Relaxed structures: La0.5Bi0.5Ga0.5Y0.5O3/KTaO3 on KTaO3(001)

Each layer is strained to the substrate's lattice, and an alloy is one ordered cell. In a superlattice, the layers' middles were held while the interfaces relaxed.

Bulk La0.5Bi0.5Ga0.5Y0.5O3, strained in its (001) plane, started from a⁻a⁻c⁺ tilts (La0.5Bi0.5Ga0.5Y0.5O3), relaxed in r2SCAN:
{"group": "P-1", "cell": {"a": 5.643, "b": 5.643, "c": 8.308, "alpha": 90.53, "beta": 90.69, "gamma": 90.0}, "sites": [["Bi", "2i", 0.013, 0.5336, 0.2452], ["Ga", "1a", 0, 0, 0], ["Ga", "1h", 0.5, 0.5, 0.5], ["La", "2i", 0.4903, 0.0402, 0.2528], ["O", "2i", 0.0962, 0.0303, 0.7631], ["O", "2i", 0.1771, 0.293, 0.059], ["O", "2i", 0.218, 0.3126, 0.4316], ["O", "2i", 0.2911, 0.8204, 0.0462], ["O", "2i", 0.3285, 0.7928, 0.4558], ["O", "2i", 0.3843, 0.5248, 0.7384], ["Y", "1b", 0, 0, 0.5], ["Y", "1e", 0.5, 0.5, 0]]}

Bulk La0.5Bi0.5Ga0.5Y0.5O3, strained in its (001) plane, started from a⁻a⁻c⁻ tilts (La0.5Bi0.5Ga0.5Y0.5O3), relaxed in r2SCAN:
{"group": "P-1", "cell": {"a": 5.643, "b": 5.643, "c": 8.408, "alpha": 90.86, "beta": 92.44, "gamma": 90.0}, "sites": [["Bi", "2i", 0.4368, 0.9972, 0.2265], ["Ga", "1a", 0, 0, 0], ["Ga", "1h", 0.5, 0.5, 0.5], ["La", "2i", 0.0049, 0.492, 0.2657], ["O", "2i", 0.0381, 0.9132, 0.2356], ["O", "2i", 0.1897, 0.2817, 0.0581], ["O", "2i", 0.209, 0.6777, 0.5264], ["O", "2i", 0.2907, 0.8258, 0.9718], ["O", "2i", 0.2922, 0.2353, 0.4306], ["O", "2i", 0.4824, 0.401, 0.7383], ["Y", "1b", 0, 0, 0.5], ["Y", "1e", 0.5, 0.5, 0]]}

A superlattice of the two layers (6 Bi, 6 Ga, 11 K, 7 La, 72 O, 11 Ta and 7 Y atoms), relaxed in r2SCAN:
120
Lattice="5.643 0 0 0 5.643 0 0.3264 0.2497 48.9418" pbc="T T T"
O 0.083 0.015 1.932
O 2.723 2.829 2.115
K 5.631 2.78 2.089
K 2.802 5.612 2.084
O 1.398 1.389 4.048
O 4.233 1.397 3.992
Ta 2.827 2.792 4.004
O 1.387 4.231 4.047
O 4.232 4.237 3.989
Ta 5.658 5.616 4.03
O 2.826 2.823 6.017
K 5.641 2.813 6.008
K 2.824 5.634 6.007
O 5.623 5.64 5.988
O 1.411 1.411 7.979
O 4.232 1.411 7.98
Ta 2.821 2.821 7.98
O 1.411 4.232 7.979
O 4.232 4.232 7.98
Ta 5.643 5.643 7.98
O 2.821 2.821 9.975
K 5.643 2.821 9.975
K 2.822 5.643 9.975
O 5.644 5.643 9.975
O 1.411 1.411 11.97
O 4.232 1.411 11.969
Ta 2.821 2.821 11.97
O 1.411 4.232 11.97
O 4.232 4.232 11.969
Ta 5.643 5.643 11.97
O 2.822 2.822 13.965
K 5.643 2.822 13.965
K 2.821 5.643 13.965
O 5.642 5.643 13.965
O 1.405 1.411 15.933
Ta 2.816 2.824 15.941
O 1.406 4.229 15.933
O 4.226 1.413 15.974
O 4.224 4.23 15.974
Ta 5.648 5.645 15.966
O 2.736 2.812 17.94
K 5.641 2.832 17.928
O 5.699 5.633 17.941
K 2.811 5.659 17.914
O 4.205 1.387 19.833
O 4.222 4.232 19.844
Ta 2.84 2.888 19.919
Ta 5.613 5.698 19.98
O 1.436 1.376 20.092
O 1.458 4.279 20.086
O 3.034 2.733 21.842
O 5.341 5.603 21.865
K 5.693 2.908 22.05
La 2.801 0.165 22.101
O 1.745 4.609 23.713
O 1.233 1.493 23.801
Y 2.874 2.798 24.078
O 4.087 0.945 24.221
Ga 5.787 5.639 24.168
O 4.721 4.017 24.548
Bi 5.692 2.752 26.091
La 2.954 5.473 26.112
O 0.594 5.715 26.083
O 2.267 3.031 26.245
O 4.509 3.932 27.632
O 3.856 1.219 27.818
Ga 2.923 2.891 28.208
Y 5.727 5.723 28.216
O 1.947 4.541 28.576
O 1.323 1.843 28.76
La 2.872 0.311 30.241
O 3.587 2.763 30.164
Bi 5.832 3.105 30.303
O 5.202 5.552 30.386
O 1.119 1.745 31.838
O 1.763 4.722 31.945
Y 2.947 2.918 32.328
Ga 5.769 5.739 32.328
O 4.131 1.113 32.712
O 4.775 4.09 32.818
O 0.692 0.285 34.296
Bi 5.72 2.747 34.365
La 3.027 5.532 34.428
O 2.32 3.077 34.501
O 4.582 4.008 35.913
O 3.96 1.3 36.115
Ga 2.997 2.956 36.482
Y 5.819 5.777 36.482
O 2.034 4.612 36.848
O 1.413 1.904 37.05
La 2.967 0.38 38.535
O 3.674 2.835 38.462
Bi 0.275 3.165 38.598
O 5.303 5.627 38.667
O 1.223 1.819 40.123
O 1.859 4.787 40.22
Y 3.046 2.992 40.604
Ga 5.866 5.817 40.594
O 4.227 1.189 40.979
O 4.869 4.166 41.095
O 0.795 0.35 42.513
Bi 5.819 2.835 42.629
La 3.126 5.607 42.676
O 2.429 3.155 42.756
O 4.696 4.077 44.182
O 4.072 1.383 44.35
Y 5.935 0.235 44.658
Ga 3.064 3.037 44.7
O 2.13 4.707 45.036
O 1.527 1.958 45.236
La 3.041 0.496 46.698
O 3.711 2.951 46.657
Bi 5.884 3.31 46.812
O 5.463 5.69 46.83
O 1.325 1.819 48.383
O 1.908 4.862 48.441
O 4.235 1.193 48.893
Y 3.112 3.104 48.894
O 5.039 4.124 48.897
Ta 5.873 5.882 48.92
